Relaxed point defects in ScSAs (Pnma)

Each is one defect in a periodic cell, named by the atoms that it adds and removes. Nearby atoms may have rearranged, and its site needn't be the most stable one. Unless it was free, the lattice is the bulk crystal's, which may come from another functional.

One As vacancy (As15S16Sc16, charge +1), relaxed in r2SCAN:
47
Lattice="6.6167 -7.0127 0 6.6167 7.0127 0 0 0 10.2144" pbc="T T T"
As 7.386 -2.747 0.332
As 7.355 0.874 0.328
As 7.38 4.498 0.319
S 9.688 -0.878 1.78
S 3.048 -0.837 1.801
S 3.036 2.59 1.811
S 9.688 2.643 1.779
Sc 5.017 -2.608 1.918
Sc 5.008 0.896 1.927
Sc 11.574 0.896 1.938
Sc 5.022 4.416 1.898
Sc 8.333 -2.638 3.118
Sc 8.306 0.887 3.133
Sc 8.327 4.398 3.144
S 6.422 -4.42 3.211
S 6.418 6.19 3.224
S 6.387 -0.874 3.269
Sc 1.777 0.876 3.264
S 6.376 2.661 3.272
As 4.13 -2.661 4.784
As 10.724 -2.598 4.769
As 4.143 0.876 4.819
As 10.686 0.868 4.772
As 2.559 -0.903 5.445
As 9.107 -0.884 5.447
As 9.121 2.628 5.441
As 2.556 2.639 5.46
S 6.871 -6.147 6.857
S 6.838 -2.632 6.939
S 6.83 4.364 6.915
Sc 11.513 -0.862 7.047
S 6.822 0.869 6.961
Sc 4.9 -4.405 7.061
Sc 4.898 -0.881 7.097
Sc 4.896 2.624 7.115
Sc 8.209 -4.347 8.207
Sc 1.584 -0.933 8.184
Sc 8.205 -0.87 8.316
Sc 8.207 2.612 8.298
S 10.133 0.878 8.406
S 3.578 -2.668 8.455
S 10.207 -2.593 8.458
S 3.453 0.871 8.533
As 5.979 -4.661 9.913
As 5.804 -0.93 9.88
As 12.554 -0.624 9.902
As 5.802 2.681 9.876

One As vacancy (As15S16Sc16, charge -1), relaxed in r2SCAN:
47
Lattice="6.6167 -7.0127 0 6.6167 7.0127 0 0 0 10.2144" pbc="T T T"
As 7.385 -2.656 0.307
As 7.381 0.88 0.334
As 7.376 4.421 0.312
Sc 5.046 -2.642 1.844
S 3.069 -0.856 1.786
S 9.742 -0.878 1.781
Sc 11.685 0.877 1.834
S 3.062 2.587 1.791
S 9.743 2.61 1.776
Sc 5.042 0.881 1.929
Sc 5.06 4.401 1.871
Sc 8.361 -2.639 3.107
Sc 8.368 4.366 3.117
S 6.437 -4.42 3.205
Sc 1.796 0.87 3.228
Sc 8.366 0.861 3.154
S 6.452 6.167 3.213
S 6.407 -0.89 3.271
S 6.413 2.639 3.275
As 4.117 -2.647 4.775
As 10.717 -2.611 4.778
As 4.121 0.875 4.809
As 10.739 0.876 4.789
As 2.526 -0.898 5.434
As 9.131 -0.866 5.439
As 2.522 2.633 5.439
As 9.141 2.616 5.44
S 6.828 -6.142 6.89
S 6.795 -2.599 6.911
S 6.793 4.358 6.905
S 6.779 0.881 6.956
Sc 4.841 -0.862 7.108
Sc 4.84 2.638 7.12
Sc 4.882 -4.38 7.175
Sc 11.505 -0.862 7.168
Sc 8.146 -4.333 8.251
Sc 1.528 -0.92 8.256
Sc 8.168 -0.881 8.296
Sc 8.172 2.632 8.297
S 3.482 -2.617 8.435
S 10.101 -2.625 8.427
S 3.384 0.881 8.5
S 10.103 0.887 8.457
As 6.047 -4.548 9.91
As 5.809 -0.869 9.896
As 5.805 2.635 9.9
As 6.028 6.315 9.922

One S vacancy (As16S15Sc16, charge +2), relaxed in r2SCAN:
47
Lattice="6.6167 -7.0127 0 6.6167 7.0127 0 0 0 10.2144" pbc="T T T"
As 7.378 -2.623 0.31
As 0.86 0.871 0.31
As 7.426 0.873 0.309
As 7.384 4.382 0.303
S 3.08 -0.873 1.798
S 9.712 -0.882 1.793
S 3.073 2.629 1.783
S 9.714 2.627 1.791
Sc 5.009 -2.609 1.949
Sc 5.025 0.891 1.94
Sc 11.658 0.885 1.902
Sc 5.02 4.382 1.933
Sc 8.316 -2.629 3.125
Sc 8.349 0.867 3.142
Sc 8.319 4.374 3.125
Sc 1.708 0.875 3.158
S 6.375 -4.369 3.275
S 6.404 -0.87 3.285
S 6.403 2.635 3.281
S 6.384 6.132 3.274
As 10.623 -2.669 4.806
As 4.014 -2.577 4.799
As 4.119 0.881 4.772
As 10.864 0.878 4.839
As 9.153 2.584 5.434
As 2.462 -0.79 5.482
As 9.147 -0.833 5.45
As 2.456 2.539 5.483
S 6.866 -2.719 6.897
S 6.844 0.871 6.896
S 6.851 4.455 6.896
Sc 4.934 -0.85 7.007
Sc 4.927 2.611 7.008
Sc 4.781 -4.253 7.079
Sc 11.402 -0.988 7.077
Sc 8.188 -0.865 8.27
Sc 8.194 2.596 8.255
Sc 8.337 -4.279 8.408
Sc 1.711 -0.993 8.37
S 3.49 0.877 8.352
S 10.177 0.882 8.382
S 3.56 -2.623 8.462
S 10.18 -2.626 8.456
As 5.863 -4.432 9.816
As 5.859 6.191 9.816
As 5.815 -0.855 9.858
As 5.828 2.616 9.857

One S vacancy (As16S15Sc16, charge +1, atomic moments summing to 0.5 μB), loosely relaxed in r2SCAN:
47
Lattice="6.6167 -7.0127 0 6.6167 7.0127 0 0 0 10.2144" pbc="T T T"
As 7.388 -2.63 0.317
As 0.841 0.874 0.314
As 7.422 0.875 0.312
As 7.392 4.386 0.308
S 3.084 -0.875 1.804
S 9.715 -0.88 1.803
S 3.084 2.627 1.796
S 9.717 2.629 1.802
Sc 5.027 0.89 1.944
Sc 11.658 0.886 1.91
Sc 5.026 4.38 1.94
Sc 5.016 -2.612 1.96
Sc 8.324 -2.632 3.139
Sc 8.327 4.376 3.145
Sc 1.709 0.869 3.163
Sc 8.356 0.868 3.157
S 6.381 -4.369 3.282
S 6.407 -0.866 3.293
S 6.407 2.634 3.287
S 6.391 6.134 3.282
As 10.651 -2.659 4.801
As 4.036 -2.588 4.802
As 4.108 0.881 4.776
As 10.852 0.875 4.824
As 9.156 -0.839 5.445
As 9.165 2.584 5.435
As 2.454 -0.799 5.468
As 2.458 2.559 5.466
S 6.859 -2.699 6.894
S 6.84 0.872 6.9
S 6.85 4.439 6.886
Sc 4.919 -0.855 7.016
Sc 4.909 2.618 7.009
Sc 4.836 -4.3 7.089
Sc 11.447 -0.951 7.084
Sc 8.281 -4.346 8.342
Sc 1.656 -0.928 8.311
Sc 8.19 -0.874 8.263
Sc 8.192 2.608 8.252
S 3.536 -2.617 8.414
S 10.152 -2.633 8.422
S 3.518 0.877 8.356
S 10.16 0.882 8.394
As 5.851 -4.419 9.84
As 5.85 6.179 9.836
As 5.819 -0.863 9.867
As 5.825 2.626 9.864

One interstitial Sc atom (As16S16Sc17, charge +3), loosely relaxed in r2SCAN:
49
Lattice="6.6167 -7.0127 0 6.6167 7.0127 0 0 0 10.2144" pbc="T T T"
As 7.361 -2.511 0.299
As 7.365 0.751 0.293
As 7.42 -6.108 0.381
As 7.418 4.342 0.384
S 3.048 -0.877 1.809
S 9.681 2.582 1.796
S 3.061 2.674 1.804
Sc 4.984 -2.6 1.934
Sc 4.981 0.875 1.936
Sc 11.74 0.959 2.121
Sc 5.119 4.317 2.123
S 9.848 -0.877 2.183
Sc 8.27 -2.664 3.238
Sc 1.723 0.88 3.181
Sc 8.274 0.909 3.234
Sc 8.344 4.372 3.176
S 6.364 -0.864 3.288
S 6.377 -4.333 3.37
S 6.375 2.592 3.367
S 6.42 6.142 3.378
As 10.706 -2.662 4.823
As 4.061 -2.614 4.754
As 4.056 0.868 4.764
As 10.7 0.91 4.82
As 2.466 -0.882 5.433
As 9.126 -0.881 5.396
As 9.1 2.646 5.439
As 2.483 2.613 5.451
S 6.744 -2.702 6.771
S 6.751 0.933 6.776
S 6.805 -6.155 6.917
Sc 11.554 -0.875 6.946
S 6.809 4.389 6.922
Sc 4.862 -4.36 7.011
Sc 4.774 -0.875 6.983
Sc 4.869 2.619 7.017
Sc 7.873 -0.893 7.906
Sc 8.134 -4.437 8.226
Sc 8.137 2.66 8.226
S 10.055 -2.599 8.323
Sc 1.598 -0.89 8.26
S 10.067 0.865 8.307
S 3.495 -2.645 8.398
S 3.496 0.899 8.395
As 5.69 -0.874 9.797
As 5.857 -4.359 9.897
As 5.857 2.605 9.894
As 5.89 6.135 9.918
Sc 9.84 -0.865 10.024

One interstitial Sc atom (As16S16Sc17, charge +2, atomic moments summing to 0.7 μB), loosely relaxed in r2SCAN:
49
Lattice="6.6167 -7.0127 0 6.6167 7.0127 0 0 0 10.2144" pbc="T T T"
As 7.364 -2.556 0.279
As 7.34 0.755 0.284
As 7.437 -6.108 0.387
As 7.427 4.333 0.363
S 3.051 -0.884 1.804
S 9.689 2.546 1.775
S 3.056 2.655 1.827
Sc 4.989 -2.62 1.918
Sc 4.981 0.869 1.938
Sc 11.746 0.921 2.102
Sc 5.097 4.31 2.092
S 9.83 -0.913 2.195
Sc 8.339 4.356 3.148
Sc 8.266 -2.68 3.244
Sc 1.722 0.866 3.194
Sc 8.278 0.889 3.228
S 6.362 -0.879 3.281
S 6.376 2.582 3.346
S 6.374 -4.35 3.366
S 6.423 6.113 3.371
As 4.054 -2.615 4.732
As 10.706 -2.661 4.832
As 4.061 0.87 4.773
As 10.698 0.901 4.802
As 2.468 -0.881 5.428
As 9.117 -0.884 5.413
As 9.09 2.644 5.407
As 2.488 2.613 5.47
S 6.752 -2.699 6.776
S 6.747 0.918 6.821
S 6.809 -6.153 6.926
S 6.798 4.401 6.922
Sc 4.881 -4.34 6.974
Sc 4.799 -0.863 6.983
Sc 11.536 -0.865 6.954
Sc 4.863 2.639 7.062
Sc 7.927 -0.946 8.005
S 10.065 0.94 8.204
Sc 8.13 2.659 8.2
Sc 8.141 -4.406 8.256
Sc 1.594 -0.884 8.266
S 3.497 -2.642 8.371
S 10.058 -2.549 8.393
S 3.493 0.897 8.401
As 5.686 -0.905 9.805
As 5.82 -4.402 9.902
As 5.84 2.611 9.895
As 5.898 6.141 9.936
Sc 9.86 -0.609 10.037

One interstitial As atom (As17S16Sc16, charge +1), relaxed in r2SCAN:
49
Lattice="6.6167 -7.0127 0 6.6167 7.0127 0 0 0 10.2144" pbc="T T T"
As 9.881 -1.737 0.03
As 7.312 -6.145 0.379
As 7.396 -2.622 0.433
As 7.378 0.901 0.362
As 7.301 4.417 0.369
S 3.027 -0.857 1.842
S 9.64 2.66 1.837
S 2.962 2.577 1.926
Sc 4.936 -2.578 2.002
Sc 4.947 0.901 1.981
Sc 4.917 4.364 2.032
Sc 11.607 0.957 2.072
S 9.696 -0.774 2.195
Sc 8.266 4.411 3.198
Sc 8.225 -2.658 3.327
Sc 1.65 0.853 3.264
Sc 8.203 0.971 3.272
S 6.317 -4.352 3.392
S 6.322 -0.843 3.357
S 6.313 2.662 3.355
S 6.329 6.145 3.357
As 4.051 -2.603 4.794
As 10.664 -2.632 4.809
As 4.065 0.873 4.807
As 10.673 0.932 4.81
As 2.473 -0.873 5.478
As 9.092 -0.843 5.464
As 2.466 2.606 5.462
As 9.075 2.665 5.468
S 6.823 -6.136 6.879
S 6.811 -2.609 6.915
Sc 11.532 -0.819 6.942
S 6.832 0.875 6.92
S 6.823 4.383 6.914
Sc 4.873 -4.329 7.01
Sc 4.943 2.57 7.001
Sc 4.878 -0.871 7.078
S 10.063 -2.703 8.078
Sc 8.147 -4.431 8.206
Sc 8.22 -0.834 8.244
Sc 1.591 -0.894 8.27
S 10.175 0.956 8.348
Sc 8.197 2.638 8.295
S 3.499 -2.616 8.434
S 3.501 0.881 8.437
As 12.358 -0.857 9.835
As 5.817 -4.344 9.892
As 5.837 -0.879 9.905
As 5.763 2.634 9.913

One interstitial As atom (As17S16Sc16, charge +3), loosely relaxed in r2SCAN:
49
Lattice="6.6167 -7.0127 0 6.6167 7.0127 0 0 0 10.2144" pbc="T T T"
As 7.339 -2.657 0.348
As 7.322 0.836 0.296
As 7.336 4.337 0.301
As 7.338 -6.172 0.352
S 9.624 2.588 1.745
S 3.004 -0.903 1.771
S 9.628 -0.935 1.783
Sc 4.932 -2.681 1.892
Sc 11.553 0.864 1.888
Sc 5.023 0.801 1.993
S 3.107 2.593 1.998
Sc 5.022 4.415 1.991
Sc 8.276 0.848 3.124
Sc 8.275 4.327 3.131
Sc 8.191 -2.611 3.175
Sc 1.576 0.77 3.171
S 6.32 -4.419 3.25
S 6.287 -0.907 3.331
S 6.337 2.602 3.279
S 6.302 6.104 3.338
As 4.03 -2.693 4.72
As 10.641 0.865 4.723
As 10.711 -2.628 4.783
As 4.098 0.794 4.796
As 2.508 2.587 5.256
As 2.476 -0.939 5.409
As 9.087 -0.901 5.402
As 9.033 2.589 5.399
S 6.805 -2.652 6.634
S 6.816 -6.206 6.66
S 6.828 0.805 6.866
S 6.826 4.367 6.864
Sc 4.752 -4.41 6.96
Sc 4.853 -0.937 6.994
Sc 11.474 -0.872 6.993
Sc 4.995 2.596 6.952
As 7.921 -4.414 7.441
Sc 1.566 -0.959 8.243
Sc 8.181 -0.893 8.243
Sc 8.191 2.582 8.244
S 10.173 -2.599 8.303
S 3.56 0.771 8.327
S 3.495 -2.671 8.374
S 10.112 0.842 8.377
As 5.813 -4.418 9.785
As 5.786 -0.935 9.827
Sc 2.768 2.594 9.781
As 5.757 2.597 9.816
As 5.805 6.122 9.829

One interstitial As atom (As17S16Sc16, charge -1), relaxed in r2SCAN:
49
Lattice="6.6167 -7.0127 0 6.6167 7.0127 0 0 0 10.2144" pbc="T T T"
As 9.879 -0.032 0.014
As 7.32 -6.211 0.324
As 7.395 -2.65 0.316
As 7.434 0.99 0.28
As 7.513 4.265 0.291
S 3.096 -0.909 1.784
S 3.08 2.574 1.843
Sc 5.03 0.854 1.933
S 9.728 2.634 1.938
Sc 5.024 -2.644 1.95
Sc 11.598 0.869 1.987
Sc 5.096 4.305 1.995
S 9.755 -1.021 2.151
Sc 1.714 0.815 3.127
Sc 8.271 -2.755 3.223
Sc 8.312 0.866 3.211
Sc 8.348 4.367 3.158
S 6.367 -4.431 3.317
S 6.385 -0.903 3.297
S 6.403 2.586 3.34
S 6.396 6.099 3.316
As 10.674 -2.68 4.795
As 4.092 -2.613 4.776
As 4.074 0.852 4.772
As 10.713 0.859 4.78
As 2.482 -0.892 5.437
As 9.085 -0.896 5.423
As 2.464 2.575 5.431
As 9.123 2.637 5.413
S 6.794 -6.151 6.917
S 6.802 -2.62 6.891
S 6.781 0.88 6.901
S 6.78 4.391 6.879
Sc 4.899 -4.305 6.991
Sc 11.484 -0.902 6.989
Sc 4.843 -0.85 7.077
Sc 4.831 2.611 7.053
S 10.044 0.973 8.071
Sc 8.153 -4.404 8.25
Sc 8.2 -0.91 8.213
Sc 8.086 2.667 8.22
S 10.059 -2.671 8.256
Sc 1.544 -0.89 8.284
S 3.487 -2.616 8.374
S 3.466 0.877 8.422
As 5.781 -4.397 9.889
As 5.867 -0.823 9.88
As 5.642 2.741 9.928
As 5.76 5.996 9.928

One interstitial As atom (As17S16Sc16, charge +2, atomic moments summing to 0.7 μB), loosely relaxed in r2SCAN:
49
Lattice="6.6167 -7.0127 0 6.6167 7.0127 0 0 0 10.2144" pbc="T T T"
As 7.332 0.843 0.295
As 7.329 4.325 0.293
As 7.338 -6.164 0.355
As 7.333 -2.666 0.358
S 3.006 -0.904 1.771
S 9.635 -0.931 1.789
S 9.625 2.591 1.756
Sc 4.937 -2.676 1.894
Sc 11.558 0.865 1.887
Sc 5.021 0.803 1.985
S 3.109 2.597 1.992
Sc 5.018 4.414 1.982
Sc 8.276 0.844 3.13
Sc 8.276 4.331 3.125
Sc 8.204 -2.607 3.17
Sc 1.579 0.776 3.164
S 6.323 -4.416 3.257
S 6.299 -0.909 3.318
S 6.342 2.601 3.27
S 6.31 6.106 3.319
As 4.025 -2.696 4.723
As 10.637 0.865 4.728
As 10.728 -2.634 4.783
As 4.113 0.802 4.788
As 2.519 2.59 5.257
As 2.474 -0.93 5.407
As 9.085 -0.907 5.407
As 9.028 2.587 5.402
S 6.8 -6.233 6.673
S 6.784 -2.625 6.66
S 6.832 0.814 6.867
S 6.826 4.359 6.875
Sc 4.753 -4.412 6.96
Sc 4.862 -0.94 7.004
Sc 11.478 -0.874 7.015
Sc 4.973 2.599 6.966
As 7.916 -4.422 7.423
Sc 1.577 -0.946 8.222
Sc 8.189 -0.902 8.217
S 10.174 -2.598 8.314
S 3.564 0.767 8.329
Sc 8.176 2.577 8.254
S 3.489 -2.674 8.37
S 10.105 0.847 8.378
As 5.801 -4.418 9.797
As 5.794 -0.93 9.819
Sc 2.753 2.59 9.767
As 5.744 2.584 9.816
As 5.805 6.12 9.828

One interstitial S atom (As16S17Sc16, charge +4), loosely relaxed in r2SCAN:
49
Lattice="6.6167 -7.0127 0 6.6167 7.0127 0 0 0 10.2144" pbc="T T T"
As 7.435 -2.632 0.296
As 7.446 0.87 0.338
As 7.382 -6.078 0.429
As 7.16 4.205 0.46
S 3.003 -0.902 1.735
Sc 5.013 -2.624 1.783
S 9.633 -0.872 1.834
S 3.02 2.614 1.803
Sc 4.972 0.876 1.912
Sc 11.58 0.876 1.873
S 9.671 2.634 1.859
Sc 4.902 4.387 2.026
Sc 8.182 0.846 3.084
Sc 8.217 4.307 3.131
S 6.285 -4.296 3.194
Sc 8.285 -2.63 3.172
Sc 1.581 0.944 3.163
S 6.36 6.126 3.226
S 6.326 -0.902 3.259
S 6.325 2.589 3.373
As 10.785 0.891 4.676
As 10.751 -2.619 4.788
As 4.154 0.892 4.773
As 4.083 -2.579 4.898
As 2.492 -0.798 5.258
As 2.546 2.644 5.411
As 9.254 -0.826 5.494
As 9.202 2.589 5.505
S 6.093 -6.126 5.948
S 6.942 -2.656 6.866
S 6.937 0.876 6.905
Sc 5.093 2.713 6.929
Sc 5.129 -0.89 7.017
S 6.98 4.403 7.037
Sc 4.878 -4.305 7.16
Sc 11.592 -0.972 7.255
S 1.833 0.304 7.399
Sc 8.313 -4.257 8.29
Sc 8.321 -0.857 8.293
S 3.63 0.868 8.345
Sc 8.247 2.608 8.359
S 10.227 -2.691 8.478
S 10.207 0.883 8.491
S 3.693 -2.648 8.566
Sc 2.068 -1.083 9.435
As 5.861 -4.392 9.819
As 5.895 -0.861 9.845
As 5.731 2.469 9.835
As 5.826 6.15 9.942

One interstitial S atom (As16S17Sc16, charge -2), relaxed in r2SCAN:
49
Lattice="6.6167 -7.0127 0 6.6167 7.0127 0 0 0 10.2144" pbc="T T T"
As 7.301 -6.082 0.162
As 7.482 -2.633 0.23
As 7.482 0.867 0.229
As 7.279 4.309 0.157
S 3.376 -0.904 1.712
Sc 5.164 0.916 1.841
S 9.864 2.51 1.766
S 3.243 2.713 1.754
Sc 5.178 -2.683 1.852
S 9.771 -0.894 1.888
S 7.07 6.105 2.3
Sc 11.747 0.724 2.389
Sc 5.118 4.51 2.379
Sc 1.949 0.903 2.957
Sc 8.571 4.293 3.002
Sc 8.397 -2.647 3.145
S 6.464 -0.879 3.213
Sc 8.399 0.855 3.158
S 6.523 -4.396 3.253
S 6.505 2.619 3.257
S 12.301 -0.859 4.457
As 4.114 -2.673 4.749
As 4.11 0.882 4.733
As 10.562 -2.693 4.894
As 10.578 0.917 4.903
As 2.506 -0.9 5.292
As 2.358 2.481 5.393
As 8.963 2.741 5.403
As 8.979 -0.899 5.469
S 6.786 -2.642 6.834
S 6.791 0.852 6.826
S 6.732 -6.12 6.91
S 6.725 4.341 6.901
Sc 4.823 -4.377 7.02
Sc 4.843 -0.882 6.991
Sc 11.453 -0.883 6.983
Sc 4.822 2.62 7.009
Sc 8.145 -4.421 8.171
Sc 1.465 -0.9 8.17
Sc 8.194 -0.896 8.188
Sc 8.134 2.615 8.184
S 3.44 -2.605 8.333
S 3.448 0.831 8.319
S 10.102 -2.666 8.361
S 10.101 0.889 8.356
As 5.788 -4.271 9.782
As 5.901 -0.882 9.799
As 12.334 -0.867 9.758
As 5.782 2.503 9.755

One interstitial S atom (As16S17Sc16, charge -1, atomic moments summing to 0.7 μB), relaxed in r2SCAN:
49
Lattice="6.6167 -7.0127 0 6.6167 7.0127 0 0 0 10.2144" pbc="T T T"
As 7.37 -6.105 0.166
As 7.367 4.359 0.15
As 7.469 -2.632 0.251
As 7.473 0.872 0.255
S 3.31 -0.91 1.701
S 9.822 2.504 1.736
S 3.186 2.676 1.74
Sc 5.139 -2.687 1.846
Sc 5.136 0.902 1.85
S 9.719 -0.911 1.866
Sc 11.685 0.742 2.282
Sc 5.017 4.456 2.335
S 6.973 6.018 2.402
Sc 1.912 0.883 2.972
Sc 8.571 4.255 3.018
S 6.474 -4.428 3.248
Sc 8.342 -2.664 3.151
S 6.42 -0.896 3.235
Sc 8.359 0.839 3.16
S 6.479 2.624 3.258
S 12.3 -0.8 4.339
As 4.12 -2.675 4.748
As 4.113 0.892 4.727
As 10.539 -2.713 4.878
As 10.558 0.943 4.878
As 2.523 -0.896 5.302
As 2.359 2.482 5.402
As 8.964 2.751 5.416
As 8.994 -0.886 5.463
S 6.817 -2.638 6.843
S 6.823 0.869 6.841
S 6.765 -6.119 6.899
S 6.756 4.364 6.892
Sc 4.858 -4.372 7.022
Sc 4.884 -0.873 6.993
Sc 11.481 -0.862 6.981
Sc 4.858 2.632 7.013
Sc 8.186 -4.411 8.188
Sc 1.518 -0.886 8.161
Sc 8.212 -0.891 8.209
Sc 8.168 2.632 8.193
S 3.496 -2.605 8.34
S 3.498 0.848 8.325
S 10.126 -2.648 8.357
S 10.122 0.89 8.36
As 5.819 -4.315 9.809
As 5.89 -0.875 9.808
As 12.369 -0.86 9.776
As 5.82 2.563 9.803

Sc in place of one As atom (As15S16Sc17, charge +2), loosely relaxed in r2SCAN:
48
Lattice="6.6167 -7.0127 0 6.6167 7.0127 0 0 0 10.2144" pbc="T T T"
As 7.402 -2.598 0.282
As 7.38 0.875 0.335
As 7.395 4.351 0.281
Sc 1.764 0.872 0.483
S 9.766 -0.894 1.717
S 9.769 2.648 1.721
Sc 11.63 0.883 1.839
Sc 5.068 -2.629 1.887
S 3.01 -0.771 1.929
S 3.01 2.511 1.94
Sc 5.081 4.398 1.884
Sc 5.085 0.886 2.028
Sc 8.346 -2.579 3.119
Sc 8.37 0.87 3.103
Sc 8.35 4.331 3.14
S 6.436 -4.422 3.184
S 6.438 6.168 3.195
S 6.406 -0.894 3.292
S 6.417 2.651 3.289
Sc 1.607 0.872 3.759
As 4.151 -2.708 4.737
As 10.758 -2.555 4.735
As 10.703 0.881 4.724
As 4.205 0.876 4.902
As 9.113 -0.86 5.394
As 9.116 2.61 5.403
As 2.654 -0.948 5.481
As 2.651 2.688 5.487
S 6.885 -6.14 6.64
S 6.795 -2.531 6.826
S 6.787 4.289 6.829
Sc 4.882 -4.403 7.04
Sc 11.498 -0.865 7.038
S 6.784 0.878 7.016
Sc 4.911 -0.891 7.164
Sc 4.901 2.65 7.191
Sc 8.135 -4.218 8.011
Sc 1.527 -1.046 8.014
Sc 8.21 -0.851 8.312
Sc 8.221 2.597 8.306
S 3.538 -2.661 8.429
S 10.158 -2.582 8.43
S 10.16 0.882 8.387
S 3.191 0.883 8.644
As 6.198 -4.607 9.85
As 5.768 -0.865 9.922
As 5.763 2.615 9.922
As 6.19 6.367 9.863

Sc in place of one As atom (As15S16Sc17, charge -2), relaxed in r2SCAN:
48
Lattice="6.6167 -7.0127 0 6.6167 7.0127 0 0 0 10.2144" pbc="T T T"
As 7.39 4.356 0.238
As 7.391 -2.566 0.314
As 7.396 0.877 0.308
Sc 1.783 0.685 0.458
S 9.816 2.662 1.741
S 9.824 -0.856 1.754
S 3.099 -0.795 1.949
Sc 11.758 0.947 1.868
S 2.995 2.521 1.869
Sc 5.079 4.423 1.941
Sc 5.081 -2.588 1.987
Sc 5.08 0.939 1.989
Sc 8.341 -2.556 3.101
Sc 8.429 0.893 3.086
Sc 8.362 4.352 3.085
S 6.48 6.184 3.15
S 6.428 -4.317 3.305
S 6.459 -0.818 3.285
S 6.434 2.671 3.278
Sc 1.661 0.96 3.547
As 4.133 -2.647 4.78
As 10.752 -2.581 4.76
As 10.73 0.877 4.762
As 4.156 0.883 4.892
As 2.553 -0.92 5.445
As 9.123 -0.851 5.413
As 9.139 2.607 5.406
As 2.579 2.665 5.467
S 6.817 -6.153 6.728
S 6.743 4.255 6.842
S 6.78 -2.559 6.872
S 6.775 0.838 6.977
Sc 4.88 -4.415 7.092
Sc 11.498 -0.89 7.1
Sc 4.851 -0.895 7.162
Sc 4.861 2.612 7.161
Sc 8.141 -4.276 8.034
Sc 1.53 -1.046 7.987
Sc 8.191 -0.877 8.297
Sc 8.183 2.588 8.26
S 3.513 -2.692 8.42
S 10.119 -2.624 8.431
S 10.117 0.87 8.393
S 3.224 0.846 8.556
As 6.144 6.337 9.804
As 6.279 -4.652 9.946
As 5.742 -0.851 9.933
As 5.737 2.587 9.926

Sc in place of one As atom (As15S16Sc17, charge +1, atomic moments summing to 0.7 μB), loosely relaxed in r2SCAN:
48
Lattice="6.6167 -7.0127 0 6.6167 7.0127 0 0 0 10.2144" pbc="T T T"
As 7.403 -2.59 0.279
As 7.384 0.874 0.328
As 7.396 4.344 0.287
Sc 1.769 0.903 0.516
S 9.789 -0.882 1.737
S 9.795 2.626 1.741
Sc 5.079 -2.639 1.898
S 3.027 -0.804 1.892
Sc 11.726 0.876 1.877
S 3.048 2.552 1.914
Sc 5.084 4.401 1.91
Sc 5.085 0.885 2.014
Sc 8.35 -2.591 3.125
Sc 8.397 0.868 3.101
Sc 8.356 4.342 3.131
S 6.423 -4.368 3.237
S 6.414 -0.887 3.285
S 6.425 2.632 3.289
S 6.416 6.106 3.263
Sc 1.626 0.864 3.556
As 10.715 0.882 4.739
As 4.132 -2.683 4.75
As 10.749 -2.587 4.758
As 4.183 0.873 4.884
As 9.129 -0.865 5.402
As 9.12 2.61 5.409
As 2.608 -0.921 5.454
As 2.606 2.656 5.453
S 6.846 -6.143 6.695
S 6.783 -2.529 6.827
S 6.778 4.291 6.847
Sc 4.874 -4.404 7.049
S 6.78 0.88 7.007
Sc 4.888 -0.877 7.135
Sc 11.499 -0.863 7.066
Sc 4.875 2.643 7.166
Sc 8.122 -4.228 8.001
Sc 1.523 -1.038 8.029
Sc 8.202 -0.854 8.302
Sc 8.212 2.6 8.308
S 3.532 -2.654 8.423
S 10.148 -2.591 8.429
S 10.146 0.884 8.402
S 3.205 0.885 8.629
As 6.195 -4.59 9.849
As 5.768 -0.859 9.91
As 5.766 2.615 9.916
As 6.204 6.367 9.879

Sc in place of one S atom (As16S15Sc17, charge +1, atomic moments summing to 1.3 μB), loosely relaxed in r2SCAN:
48
Lattice="6.6167 -7.0127 0 6.6167 7.0127 0 0 0 10.2144" pbc="T T T"
As 7.414 -2.633 0.32
As 0.831 0.853 0.305
As 7.409 0.861 0.35
As 7.385 4.378 0.381
S 3.141 -0.935 1.781
S 3.168 2.661 1.793
S 9.75 -0.857 1.861
Sc 11.654 0.892 1.905
S 9.727 2.623 1.883
Sc 5.035 -2.616 1.975
Sc 5.092 0.879 1.961
Sc 5.066 4.402 2.022
Sc 1.89 0.831 3.023
Sc 8.411 -2.61 3.146
S 6.505 -4.362 3.186
Sc 8.352 0.869 3.204
Sc 8.371 4.387 3.237
S 6.441 -0.899 3.308
S 6.413 2.64 3.347
S 6.441 6.26 3.395
As 10.715 -2.618 4.828
As 4.175 0.788 4.777
As 4.06 -2.656 4.887
As 10.693 0.927 4.906
Sc 6.739 -5.592 5.369
As 9.116 -0.903 5.502
As 2.402 -0.769 5.468
As 2.613 2.523 5.483
As 9.059 2.632 5.545
S 6.79 -2.898 6.847
S 6.826 0.823 6.943
S 6.812 4.425 6.948
Sc 4.865 -0.896 7.048
Sc 4.922 2.596 7.09
Sc 11.422 -0.951 7.189
Sc 4.698 -4.342 7.271
Sc 8.254 -4.43 8.327
Sc 1.586 -0.875 8.269
Sc 8.163 -0.942 8.269
Sc 8.128 2.597 8.322
S 10.113 -2.677 8.442
S 3.525 0.849 8.382
S 3.455 -2.584 8.499
S 10.068 0.834 8.504
As 5.843 -4.415 9.906
As 5.824 -0.888 9.878
As 5.809 2.616 9.924
As 5.831 6.151 9.904
